Relaxed point defects in CuAl5O8 (F-43m)

Each is one defect in a periodic cell, named by the atoms that it adds and removes. Nearby atoms may have rearranged, and its site needn't be the most stable one. Unless it was free, the lattice is the bulk crystal's, which may come from another functional.

O in place of one Al atom (Al29Cu6O49, charge -5), loosely relaxed in r2SCAN:
84
Lattice="8.0191 4.0096 -4.0096 4.0096 -8.0191 -4.0096 -4.0096 -4.0096 -8.0191" pbc="T T T"
O 6.938 -6.835 -14.941
O 5.131 -6.902 -13.2
O 2.889 -9.127 -13.113
Al 6.972 -7.028 -13.11
O 6.851 -5.161 -13.104
Al 5.004 -5.069 -13.087
O 4.911 -3.097 -12.966
O 1.319 -10.7 -12.08
Cu 4.013 -8.018 -12.008
O 7.071 -7.111 -11.128
O 4.931 -4.949 -11.118
O 3.017 -3.105 -11.136
Al 2.941 -5.054 -11.039
Al 4.993 -2.985 -11.009
O 0.836 -8.737 -10.9
Al 0.986 -6.911 -10.948
O 2.832 -6.872 -10.921
O 9.097 -5.209 -10.913
O 6.859 -2.881 -10.912
O 5.082 -1.152 -10.943
O 1.116 -5.052 -10.839
Al 1.911 -10.119 -10.338
Al 1.663 -2.126 -10.152
Al 5.958 -6.079 -10.045
O 4.864 -7.173 -9.226
O 2.942 -5.168 -9.168
Al -1.235 -2.993 -9.201
O 5.094 -2.92 -9.169
O 6.813 -1.135 -9.169
O 3.011 -9.028 -9.061
O 1.095 -6.81 -9.122
Al 9.065 -5.055 -9.068
O 8.966 -3.074 -9.063
Al 4.954 -1.069 -9.1
Al 3 -7.04 -9.047
Al 1.087 -4.999 -9.001
O -1.011 -4.896 -8.974
Al 6.978 -2.962 -9.049
O 3.012 -0.959 -8.991
O 4.899 0.891 -9.016
O 7.03 -4.993 -8.929
O 1.179 -3.184 -8.757
Cu 0.003 -8.014 -8.032
Cu 4.041 -4.34 -7.957
O 2.847 -7.211 -7.192
O 9.185 -4.762 -7.231
O 7.28 -2.869 -7.213
Al 2.978 -9.076 -7.086
O 0.957 -5.025 -7.064
Al 9.103 -2.941 -7.065
O 4.901 -0.997 -7.129
Al 6.773 -5.247 -6.997
Al -1.049 -5.021 -6.984
Al 2.952 -1.076 -7.041
Al 5.015 0.977 -7.021
O -0.738 -3.189 -6.913
Al 1.092 -3.036 -6.942
O 1.135 -1.188 -6.912
O 9.212 -1.075 -6.907
O 6.832 1.048 -6.935
O 2.958 -2.898 -6.841
O 5.359 -4.085 -6.658
O 5.527 -6.494 -6.465
Al 2.067 -6.087 -6.09
Al 5.89 -2.345 -6.148
Al 5.018 -5.233 -5.193
O 2.854 -1.072 -5.163
O 5.105 1.089 -5.152
O 6.908 2.819 -5.21
O 1.21 -2.917 -5.119
Al 6.939 0.948 -5.095
O 3.139 -4.982 -4.981
Al 3.022 -2.93 -5.002
Al 0.987 -1.02 -5.037
O 7.078 -0.983 -4.972
O 4.839 -2.819 -4.743
Cu 4.002 -7.998 -4.344
Cu 0.005 -4.056 -4.088
Cu 3.681 0.037 -3.954
O 0.824 -1.193 -3.173
O 3.004 -3.031 -3.028
Al 3.026 -4.99 -2.925
O 3.923 1.356 -2.646
Al 1.906 -1.973 -2.038

Cu in place of one O atom (Al30Cu7O47, charge +1), loosely relaxed in r2SCAN:
84
Lattice="8.0191 4.0096 -4.0096 4.0096 -8.0191 -4.0096 -4.0096 -4.0096 -8.0191" pbc="T T T"
O 6.884 -6.901 -14.938
O 5.123 -6.91 -13.201
O 6.871 -5.153 -13.17
Al 7 -6.995 -13.1
Al 5.031 -5.032 -13.096
O 4.928 -3.092 -12.978
Cu 3.303 -8.73 -12.713
Cu 7.998 -4.041 -12.03
Cu 4.55 -7.474 -11.494
O 0.906 -8.964 -11.091
O 7.079 -7.093 -11.104
O 4.934 -4.956 -11.103
O 3.064 -3.095 -11.112
Al 0.984 -6.996 -11.002
Al 2.938 -5.033 -11.006
Al 5.032 -2.988 -11.005
O 2.836 -6.913 -10.92
O 1.099 -5.152 -10.911
O 9.145 -5.149 -10.915
O 6.878 -2.898 -10.914
O 5.12 -1.145 -10.914
Al 1.984 -10.05 -10.03
Al 6.044 -5.989 -10.007
Al 2.002 -2.029 -10.046
O 1.101 -6.91 -9.156
O 2.87 -5.161 -9.163
O 5.125 -2.899 -9.156
O 6.876 -1.139 -9.16
Al 1.021 -5.067 -9.062
Al 9.065 -5.049 -9.071
Al -1.052 -3.054 -9.07
Al 6.977 -2.975 -9.067
Al 5.031 -1.052 -9.069
O 3.07 -8.962 -8.975
O 4.94 -7.089 -8.955
Al 2.938 -7.001 -9.04
O -0.952 -4.968 -8.967
O 7.093 -4.942 -8.959
O 0.939 -3.107 -8.964
O 8.947 -3.086 -8.975
O 3.055 -0.945 -8.963
O 4.928 0.916 -8.966
Cu 4 -4.042 -8.041
Cu 8.003 -0.016 -8.039
O 3.07 -7.095 -7.096
O 0.92 -4.967 -7.101
O 8.966 -4.953 -7.111
O -0.943 -3.106 -7.084
O 7.08 -3.069 -7.109
O 4.928 -0.946 -7.102
Al 2.969 -9.071 -6.998
Al 5.032 -6.996 -6.999
Al -1.05 -5.065 -6.991
Al 6.979 -5.053 -7.044
Al 1.028 -3.021 -6.995
Al 9.049 -2.984 -7.032
Al 2.99 -1.067 -6.995
Al 5.039 1.022 -6.999
O 5.148 -5.14 -6.888
O 2.875 -2.905 -6.904
O 1.112 -1.167 -6.909
O 9.134 -1.14 -6.912
O 6.884 1.113 -6.906
Al 1.987 -6.03 -6.032
Al 5.995 -2.009 -6.039
O 1.118 -2.9 -5.15
O 2.866 -1.133 -5.15
O 5.131 1.12 -5.151
O 6.897 2.871 -5.154
O 5.141 -6.884 -5.148
Al 4.966 -5.058 -5.062
Al 2.959 -2.984 -5.055
Al 6.976 1.023 -5.061
O 3.054 -4.958 -4.961
O 4.914 -3.069 -4.955
Al 1.026 -1.065 -5.033
O 7.074 -0.958 -4.952
Cu 3.999 0.006 -4.026
O 3.049 -3.089 -3.088
O 0.926 -0.942 -3.087
Al 2.957 -5.054 -2.987
O 2.879 1.133 -2.878
Al 1.984 -2.025 -2.016
Cu 0.003 -0.011 -0.018

Cu in place of one O atom (Al30Cu7O47, charge -1), loosely relaxed in r2SCAN:
84
Lattice="8.0191 4.0096 -4.0096 4.0096 -8.0191 -4.0096 -4.0096 -4.0096 -8.0191" pbc="T T T"
O 6.83 -6.889 -14.923
O 2.898 -9.14 -13.165
O 5.068 -6.908 -13.155
O 6.836 -5.159 -13.182
Al 5.003 -5.052 -13.076
Al 6.899 -7.029 -13.04
O 4.948 -3.085 -12.96
Cu 0.111 -11.907 -11.902
Cu 3.945 -8.097 -11.898
O 0.738 -8.918 -11.268
O 7.068 -7.073 -11.079
O 4.949 -4.944 -11.104
O 3.075 -3.085 -11.103
Al 1.056 -7.044 -10.951
Al 2.968 -5.043 -10.99
Al 5.063 -3.02 -11.014
O 2.896 -6.856 -10.884
O 1.128 -5.17 -10.888
O 9.204 -5.084 -10.857
O 6.916 -2.936 -10.929
O 5.14 -1.18 -10.922
Al 1.612 -10.406 -10.4
Al 6.062 -5.966 -10.029
Al 1.98 -2.042 -10.033
Cu 2.885 -9.189 -9.153
O 5.146 -2.929 -9.171
O 6.876 -1.161 -9.173
O 1.169 -6.884 -9.11
O 2.908 -5.1 -9.14
Al -0.984 -2.994 -9.089
Al 6.998 -2.989 -9.073
Al 3.062 -6.933 -8.986
Al 1.055 -5.054 -9.041
O -0.89 -5.021 -8.987
Al 9.09 -5.014 -9.037
O 7.122 -4.913 -8.95
O 0.952 -3.099 -8.978
Al 5.005 -1.101 -9.04
O 5.066 -6.956 -8.9
O 8.953 -3.055 -8.945
O 3.003 -1.011 -8.949
O 4.733 0.734 -8.93
Cu 0.054 -8.137 -8.106
Cu 3.997 -3.96 -7.969
O -0.894 -3.266 -7.262
O 0.95 -4.968 -7.086
O 8.958 -4.936 -7.087
O 7.078 -3.064 -7.088
O 4.942 -0.962 -7.075
O 3.142 -6.971 -6.962
Al 5.084 -6.945 -6.972
Al -0.996 -5.111 -7.031
Al 7.007 -5.027 -6.982
Al 9.004 -2.957 -6.985
Al 2.988 -1.033 -6.963
Al 5.078 1.086 -7.049
Al 3.08 -8.953 -6.899
O 5.169 -5.101 -6.892
Al 0.987 -2.95 -6.943
O 2.861 -2.874 -6.87
O 1.169 -1.11 -6.853
O 9.075 -1.107 -6.914
O 6.924 1.176 -6.839
Al 1.99 -5.974 -5.999
Al 6.006 -1.995 -6.008
O 5.151 1.165 -5.162
O 5.169 -6.862 -5.125
Al 5.035 -4.993 -5.076
O 1.158 -2.841 -5.099
O 2.939 -1.097 -5.107
O 3.007 -4.9 -4.981
Al 2.984 -2.95 -5.029
O 4.946 -3.05 -4.962
Al 1.115 -0.944 -4.959
Al 6.993 1.06 -5.025
O 6.95 2.937 -5.044
O 7.076 -0.926 -4.942
Cu -0.12 -3.9 -4.109
Cu 4.12 0.038 -3.985
O 3.055 -3.065 -3.072
Al 2.896 -5.008 -3.019
O 1.053 -0.872 -2.946
O 2.921 1.149 -2.888
Al 2.042 -2.031 -1.984

Cu in place of one O atom (Al30Cu7O47, charge -3), loosely relaxed in r2SCAN:
84
Lattice="8.0191 4.0096 -4.0096 4.0096 -8.0191 -4.0096 -4.0096 -4.0096 -8.0191" pbc="T T T"
O 6.913 -6.88 -14.968
O 5.19 -6.932 -13.236
Al 7.062 -7.014 -13.104
O 6.853 -5.164 -13.135
Al 5.029 -5.074 -13.076
O 4.95 -3.125 -13.019
Cu 3.186 -8.747 -12.817
Cu 8.009 -4.059 -12
Cu 4.474 -7.502 -11.557
O 3.147 -3.214 -11.255
O 7.049 -7.094 -11.061
O 4.977 -5.01 -11.1
O 0.738 -8.835 -10.979
Al 0.93 -6.949 -10.956
O 9.178 -5.208 -10.97
Al 2.935 -4.985 -10.994
Al 4.947 -2.998 -11.018
O 6.83 -2.908 -10.96
O 2.833 -6.847 -10.856
O 1.087 -5.123 -10.854
O 5.072 -1.167 -10.91
Al 2.378 -9.612 -10.701
Al 6.059 -6.01 -10.018
Al 1.293 -1.554 -9.59
O 5.101 -2.927 -9.188
O 6.842 -1.178 -9.191
O 1.112 -6.876 -9.106
O 2.907 -5.142 -9.13
Al 9.111 -5.085 -9.128
O 8.998 -3.097 -9.079
Al 6.961 -2.992 -9.126
O 3.122 -8.897 -9.027
Al 2.964 -6.963 -9.016
Al 1.055 -5.047 -9.012
O 7.105 -4.959 -9.001
Al -1.006 -2.989 -9.009
Al 4.98 -1.057 -9.033
O 4.965 -7.061 -8.939
O -0.977 -4.964 -8.948
O 2.923 -0.947 -8.923
O 4.848 0.811 -8.921
O 0.99 -3.233 -8.848
Cu 8.026 -0.119 -8.111
Cu 4.007 -3.981 -7.96
O 9.053 -4.892 -7.294
O 7.185 -3.025 -7.316
Al 2.98 -9.134 -7.07
O 3.091 -7.093 -7.101
O 0.949 -5.018 -7.065
Al 9.088 -2.988 -7.119
O 4.877 -0.988 -7.127
Al 5.073 0.914 -7.078
Al 5.046 -6.982 -6.976
Al -1.099 -5.076 -6.988
Al 7.026 -5.003 -7.033
O -0.875 -3.251 -7.008
Al 3.041 -1.061 -6.965
O 5.137 -5.16 -6.92
Al 1.029 -3.059 -6.944
O 1.163 -1.155 -6.862
O 9.149 -1.149 -6.908
O 6.926 1.059 -6.942
O 2.853 -2.909 -6.826
Al 2.032 -6.027 -6.035
Al 6.283 -2.585 -5.751
O 5.157 1.082 -5.218
O 6.94 2.827 -5.233
O 5.13 -6.857 -5.142
O 1.096 -2.854 -5.1
O 2.846 -1.084 -5.103
Al 6.986 0.952 -5.072
Al 4.981 -4.969 -5.036
Al 2.917 -2.929 -4.982
O 7.12 -1.081 -4.966
Al 1.035 -1.007 -5.03
O 3.043 -4.942 -4.948
O 4.719 -2.958 -4.824
Cu 4.031 0.071 -4.015
O 0.924 -0.924 -3.084
O 2.962 -3.038 -3.026
Al 2.947 -5.034 -2.941
O 2.869 1.123 -2.864
Al 1.944 -1.99 -1.974
Cu 0.012 -0.041 -0.079

Cu in place of one O atom (Al30Cu7O47, charge -2, atomic moments summing to 0.6 μB), loosely relaxed in r2SCAN:
84
Lattice="8.0191 4.0096 -4.0096 4.0096 -8.0191 -4.0096 -4.0096 -4.0096 -8.0191" pbc="T T T"
O 6.875 -6.872 -14.937
O 5.14 -6.882 -13.212
Al 7.029 -6.976 -13.088
O 6.843 -5.134 -13.139
Al 5.012 -5.038 -13.085
O 4.937 -3.104 -13.017
Cu 3.29 -8.906 -12.708
Cu 7.977 -3.989 -12.031
Cu 4.514 -7.551 -11.547
O 3.117 -3.176 -11.229
O 7.063 -7.087 -11.057
O 4.948 -4.982 -11.106
O 0.741 -8.865 -11.012
Al 0.988 -6.979 -11
O 9.157 -5.139 -10.964
Al 2.932 -4.981 -11.001
Al 4.939 -2.985 -11.005
O 2.861 -6.849 -10.913
O 1.092 -5.154 -10.877
O 6.814 -2.93 -10.909
O 5.09 -1.154 -10.936
Al 2.352 -9.682 -10.619
Al 6.036 -5.993 -10.011
Al 1.376 -1.615 -9.643
O 5.065 -2.889 -9.162
O 6.829 -1.179 -9.155
Al 2.992 -6.986 -9.052
O 1.146 -6.92 -9.143
O 2.91 -5.163 -9.145
Al 9.085 -5.036 -9.122
Al 6.92 -2.997 -9.069
Al 4.97 -1.023 -9.093
O 3.139 -8.921 -9.007
Al 1.063 -5.096 -9.025
O -0.955 -5.018 -8.956
O 7.076 -4.94 -8.965
Al -1.017 -3.092 -9.031
O 8.943 -3.065 -9.025
O 4.973 -7.08 -8.936
O 0.983 -3.267 -8.872
O 2.972 -0.928 -8.907
O 4.847 0.834 -8.907
Cu 11.979 -4.003 -8.05
Cu 7.979 -0.062 -8.084
Cu 4.045 -4.061 -7.98
O 9.024 -4.869 -7.286
O 7.083 -3.028 -7.175
Al 2.974 -9.095 -7.06
O 3.102 -7.105 -7.104
O 0.956 -5.05 -7.069
Al 9.043 -2.966 -7.064
O 4.92 -0.983 -7.072
Al 5.053 1.018 -7.069
Al 5.056 -7.004 -6.984
Al -1.072 -5.113 -6.971
Al 7.03 -5.047 -6.979
O -0.861 -3.289 -7.025
Al 1.048 -3.083 -6.96
Al 3.019 -1.066 -6.963
O 5.159 -5.173 -6.874
O 2.89 -2.922 -6.87
O 9.13 -1.123 -6.917
O 6.898 1.1 -6.93
O 1.181 -1.18 -6.834
Al 2.035 -6.053 -6.021
Al 6 -2.062 -6.037
O 5.129 1.132 -5.214
O 6.921 2.873 -5.225
O 5.148 -6.933 -5.15
O 1.14 -2.912 -5.116
O 2.896 -1.133 -5.107
Al 6.967 1.023 -5.055
Al 5.033 -5.055 -5.006
O 3.072 -4.96 -4.958
Al 2.974 -2.984 -5.03
Al 1.066 -1.065 -5.008
O 7.075 -0.995 -4.996
O 4.867 -3.015 -4.928
Cu 4.066 0.043 -4.03
O 3.014 -3.053 -3.079
O 0.942 -0.95 -3.089
Al 2.938 -5.029 -2.953
O 2.884 1.086 -2.869
Al 1.975 -2.028 -2.004

Cu in place of one O atom (Al30Cu7O47, charge -4, atomic moments summing to 0.7 μB), loosely relaxed in r2SCAN:
84
Lattice="8.0191 4.0096 -4.0096 4.0096 -8.0191 -4.0096 -4.0096 -4.0096 -8.0191" pbc="T T T"
O 6.923 -6.863 -14.963
O 5.229 -6.87 -13.224
Al 7.064 -6.993 -13.093
O 6.881 -5.127 -13.132
Al 5.052 -5.049 -13.069
O 4.959 -3.109 -13.02
Cu 3.149 -8.821 -12.884
Cu 8.016 -4.022 -11.973
Cu 4.413 -7.585 -11.608
O 3.155 -3.198 -11.259
O 7.041 -7.078 -11.054
O 4.984 -4.974 -11.09
O 0.769 -8.824 -10.967
Al 0.945 -6.941 -10.957
O 9.163 -5.209 -10.966
Al 2.946 -4.964 -10.978
Al 4.952 -2.982 -11.011
O 6.832 -2.885 -10.94
O 5.075 -1.153 -10.903
Al 2.449 -9.546 -10.778
O 2.832 -6.798 -10.824
O 1.091 -5.108 -10.84
Al 6.028 -6.02 -10.028
Al 1.251 -1.518 -9.556
O 5.102 -2.907 -9.183
O 6.834 -1.161 -9.176
O 1.106 -6.859 -9.1
O 2.906 -5.125 -9.108
Al 9.11 -5.082 -9.119
O 8.993 -3.094 -9.075
Al -1.056 -3.012 -9.062
Al 6.956 -2.974 -9.098
O 3.123 -8.9 -9.029
O 4.945 -7.077 -8.953
Al 2.96 -6.957 -9.015
Al 1.06 -5.03 -9.004
O 7.089 -4.964 -9
Al 4.965 -1.035 -9.023
O -0.983 -4.964 -8.946
O 2.911 -0.935 -8.925
O 4.833 0.822 -8.914
O 0.999 -3.225 -8.84
Cu 8.036 -0.123 -8.103
Cu 4.018 -3.948 -7.961
O 9.07 -4.883 -7.292
O 7.195 -3.011 -7.294
Al 2.961 -9.151 -7.089
O 3.061 -7.112 -7.113
Al 6.984 -5.069 -7.058
O 0.949 -5.014 -7.056
Al 9.092 -2.981 -7.099
O 4.842 -0.948 -7.148
Al 5.053 0.914 -7.079
Al 5.01 -7.025 -7.008
O 5.084 -5.216 -6.976
Al -1.101 -5.049 -6.97
O -0.865 -3.233 -6.994
Al 3.041 -1.055 -6.96
Al 1.037 -3.057 -6.943
O 9.176 -1.129 -6.908
O 6.912 1.049 -6.95
O 2.866 -2.912 -6.819
O 1.193 -1.173 -6.829
Al 2.029 -6.032 -6.033
Al 6.414 -2.704 -5.628
O 6.936 2.817 -5.251
O 5.063 -6.936 -5.194
O 5.157 1.089 -5.219
Al 4.976 -5.039 -5.09
O 1.122 -2.875 -5.092
O 2.857 -1.09 -5.088
Al 6.982 0.942 -5.079
O 3.056 -4.949 -4.954
Al 2.952 -2.927 -4.986
O 7.14 -1.067 -4.955
Al 1.041 -1.026 -5.026
O 4.755 -2.951 -4.818
Cu 7.986 3.944 -4.061
Cu 4.07 0.061 -4.025
O 0.905 -0.958 -3.1
O 2.981 -3.03 -3.028
Al 2.98 -5.026 -2.934
O 2.816 1.045 -2.925
Al 1.95 -1.988 -1.984

Cu in place of one Al atom (Al29Cu7O48, charge -2), relaxed in r2SCAN:
84
Lattice="8.0191 4.0096 -4.0096 4.0096 -8.0191 -4.0096 -4.0096 -4.0096 -8.0191" pbc="T T T"
O 6.886 -6.891 -14.916
O 2.892 -9.144 -13.165
O 5.146 -6.888 -13.164
O 6.886 -5.137 -13.162
Al 7.009 -6.993 -13.059
Al 5.054 -5.043 -13.07
O 4.944 -3.079 -12.967
Cu 4.018 -8.022 -12.032
O 0.809 -8.825 -11.227
O 7.037 -7.091 -11.051
O 4.949 -4.938 -11.097
O 3.079 -3.082 -11.111
Al 1.033 -7.015 -11.01
Al 2.979 -5.057 -11.001
Al 5.047 -2.973 -11
O 2.893 -6.888 -10.909
O 1.138 -5.155 -10.919
O 9.147 -5.138 -10.891
O 6.892 -2.883 -10.904
O 5.138 -1.142 -10.905
Cu 2.002 -10.028 -10.029
Al 6.012 -6.005 -10.011
Al 2.003 -2.022 -10.038
O 1.14 -6.897 -9.161
O 2.893 -5.148 -9.159
O 5.137 -2.878 -9.151
O 6.889 -1.137 -9.154
Al 1.038 -5.06 -9.063
Al 9.056 -5.042 -9.06
Al 6.987 -2.968 -9.057
Al 5.032 -1.01 -9.05
Al 2.989 -7.011 -9.049
O -0.916 -4.997 -8.997
O 7.088 -4.931 -8.951
O 0.974 -3.105 -9.012
O 8.953 -3.076 -8.954
Al -1.02 -2.984 -9.032
O 3.028 -0.982 -8.952
O 4.983 -7.03 -8.928
O 3.203 -8.822 -8.822
O 4.811 0.802 -8.826
Cu 0.012 -8.023 -8.03
Cu -3.997 -4.004 -8.02
Cu 4.009 -4.013 -8.018
Cu 8.009 -0.003 -8.02
O -0.805 -3.211 -7.222
O 0.969 -4.996 -7.107
O 8.959 -4.946 -7.095
O 7.094 -3.071 -7.085
Al 2.986 -9.04 -7.009
O 3.093 -7.046 -7.036
Al 5.048 -6.979 -6.974
Al -1.024 -5.024 -7.003
Al 6.989 -5.042 -6.977
Al 1.003 -2.988 -6.992
Al 9.063 -2.973 -6.99
Al 2.956 -1.039 -6.984
O 4.927 -0.975 -7.047
Al 5.032 1.026 -7.013
O 5.148 -5.123 -6.878
O 2.859 -2.888 -6.898
O 1.118 -1.136 -6.888
O 9.154 -1.129 -6.895
O 6.888 1.13 -6.886
Al 2.006 -6.011 -6.018
Al 6.011 -2.006 -6.017
O 5.15 -6.882 -5.137
O 1.117 -2.883 -5.141
O 2.858 -1.127 -5.136
Al 6.987 1.034 -5.055
O 5.137 1.128 -5.144
O 6.892 2.881 -5.141
Al 5.043 -5.033 -5.017
O 3.03 -4.93 -4.982
Al 2.958 -2.977 -5.047
O 4.931 -3.036 -4.987
Al 1.002 -1.032 -5.035
O 7.094 -0.938 -4.952
Cu 4.009 -0.008 -4.013
O 3.03 -3.042 -3.095
Al 3.004 -5.033 -2.99
O 0.97 -0.917 -3.027
O 2.894 1.136 -2.877
Al 2.007 -2.006 -2.012

Cu in place of one Al atom (Al29Cu7O48, charge -1, atomic moments summing to 1 μB), loosely relaxed in r2SCAN:
84
Lattice="8.0191 4.0096 -4.0096 4.0096 -8.0191 -4.0096 -4.0096 -4.0096 -8.0191" pbc="T T T"
O 6.879 -6.894 -14.915
O 2.896 -9.143 -13.164
O 5.128 -6.899 -13.153
O 6.879 -5.138 -13.158
Al 7.002 -6.998 -13.055
Al 5.045 -5.046 -13.068
O 4.946 -3.08 -12.966
Cu 0.022 -12.008 -12.017
Cu 3.997 -8.026 -12.026
O 0.81 -8.828 -11.223
O 7.04 -7.089 -11.054
O 4.95 -4.941 -11.096
O 3.084 -3.082 -11.11
Al 1.031 -7.008 -11.012
Al 2.978 -5.054 -10.997
Al 5.053 -2.98 -11
O 2.897 -6.888 -10.909
O 1.136 -5.148 -10.922
O 9.149 -5.134 -10.889
O 6.906 -2.901 -10.917
O 5.14 -1.145 -10.91
Cu 2.008 -10.025 -10.029
Al 6.014 -6.007 -10.007
Al 2.005 -2.027 -10.037
O 1.135 -6.898 -9.159
O 2.896 -5.143 -9.153
O 6.898 -1.14 -9.157
Al 1.041 -5.057 -9.066
Al 9.062 -5.043 -9.054
Al 6.991 -2.974 -9.06
O 5.142 -2.883 -9.149
Al 2.989 -7.003 -9.046
O -0.915 -4.995 -8.995
O 7.094 -4.934 -8.951
O 0.97 -3.104 -9.007
O 8.955 -3.077 -8.953
Al -1.02 -2.987 -9.039
O 3.03 -0.979 -8.954
Al 5.035 -1.015 -9.05
O 4.979 -7.035 -8.929
O 3.196 -8.824 -8.825
O 4.817 0.807 -8.831
Cu 0.022 -8.037 -8.043
Cu 4.007 -4.003 -8.017
Cu 7.994 0.003 -8.026
O -0.813 -3.208 -7.218
O 0.965 -4.994 -7.109
O 8.959 -4.947 -7.092
O 7.093 -3.072 -7.086
O 4.929 -0.972 -7.052
Al 2.991 -9.036 -7.001
O 3.093 -7.048 -7.038
Al 5.051 -6.976 -6.977
Al -1.019 -5.032 -7.008
Al 6.988 -5.046 -6.98
Al 1.005 -2.987 -6.995
Al 9.055 -2.975 -6.987
Al 2.958 -1.038 -6.985
Al 5.035 1.025 -7.008
O 5.146 -5.121 -6.885
O 2.862 -2.887 -6.902
O 1.115 -1.13 -6.893
O 9.137 -1.125 -6.898
O 6.899 1.133 -6.883
Al 2.007 -6.01 -6.019
Al 6.008 -2.007 -6.016
O 5.146 -6.884 -5.135
Al 2.957 -2.974 -5.05
O 1.111 -2.883 -5.141
O 2.861 -1.122 -5.136
O 5.142 1.125 -5.14
O 6.906 2.893 -5.123
Al 5.04 -5.03 -5.024
O 3.03 -4.929 -4.979
O 4.929 -3.039 -4.984
Al 1.005 -1.029 -5.037
O 7.093 -0.938 -4.95
Al 6.99 1.036 -5.05
Cu 4.006 -0.008 -4.022
O 3.03 -3.045 -3.095
Al 2.994 -5.031 -2.992
O 0.966 -0.915 -3.03
O 2.896 1.13 -2.881
Al 2.007 -2.004 -2.014

Al in place of one O atom (Al31Cu6O47, charge +1), loosely relaxed in r2SCAN:
84
Lattice="8.0191 4.0096 -4.0096 4.0096 -8.0191 -4.0096 -4.0096 -4.0096 -8.0191" pbc="T T T"
O 6.888 -6.881 -14.939
O 5.048 -6.988 -13.18
O 6.832 -5.19 -13.157
Al 6.944 -7.035 -13.091
Al 5.001 -5.093 -13.088
O 4.923 -3.105 -12.995
Cu 3.711 -8.435 -12.598
O 0.805 -8.687 -11.17
O 7.032 -7.091 -11.1
Al 2.998 -5.084 -11.057
O 4.927 -4.988 -11.13
O 3.077 -3.095 -11.145
Al 0.893 -6.859 -11.005
Al 5.024 -3.041 -11.035
O 2.871 -7.045 -10.884
O 1.168 -5.097 -10.943
O 9.148 -5.13 -10.928
O 6.894 -2.989 -10.916
O 5.134 -1.206 -10.938
Al 2.547 -8.886 -10.517
Al 1.982 -2.049 -10.105
Al 6.048 -5.974 -10.028
O 2.937 -5.059 -9.218
O 5.142 -2.953 -9.172
O 6.813 -1.031 -9.244
O 1.184 -6.823 -9.148
O -0.899 -5.036 -9.052
Al 1.072 -5.003 -9.079
Al 9.06 -5.031 -9.092
Al 6.99 -2.982 -9.078
O 7.113 -4.923 -8.959
O 0.983 -3.102 -8.994
Al -0.976 -2.956 -9.004
O 8.945 -3.04 -8.976
Al 4.886 -1.178 -9.045
O 2.98 -1.013 -8.979
O 5.037 -6.933 -8.884
Al 3.055 -6.805 -8.894
O 4.801 0.696 -8.867
O 3.246 -8.598 -8.794
Cu 0.053 -8.06 -8.175
Cu -3.938 -3.991 -8.046
Cu 4.015 -4.02 -7.92
Al -0.979 -5.244 -7.169
O -0.754 -3.454 -7.248
O 7.089 -3.014 -7.156
O 1.027 -5.028 -7.118
O 8.982 -4.93 -7.149
O 4.895 -0.99 -7.081
Al 2.984 -8.983 -6.986
O 3.152 -6.961 -6.973
Al 7.043 -4.979 -6.994
Al 1.042 -3.007 -7.008
Al 9.063 -2.965 -7.037
Al 2.894 -0.997 -7.003
Al 5 1.017 -6.998
Al 5.093 -6.917 -6.913
O 2.839 -2.837 -6.902
O 0.978 -1.077 -6.915
O 9.121 -1.119 -6.919
O 6.88 1.152 -6.934
O 6.95 -6.802 -6.806
O 5.233 -5.045 -6.803
Al 5.984 -2.003 -6.052
Al 2.034 -5.974 -5.97
Al -1.64 -3.088 -5.701
O 2.844 -1.064 -5.16
O 5.143 1.126 -5.167
O 6.9 2.9 -5.151
O 5.226 -6.76 -5.054
O 1.095 -2.823 -5.148
Al 6.989 1.041 -5.069
Al 5.043 -4.924 -4.994
O 4.892 -2.969 -4.974
Al 2.947 -2.925 -5.049
O 7.073 -0.97 -4.974
Al 1.046 -0.93 -4.999
O 3.056 -4.879 -4.942
Cu -0.008 -3.971 -4.043
Cu 3.972 0.072 -4.003
O 2.991 -2.997 -3.102
Al 2.972 -5.016 -2.975
O 0.968 -0.859 -3.023
Al 1.956 -1.999 -2.014
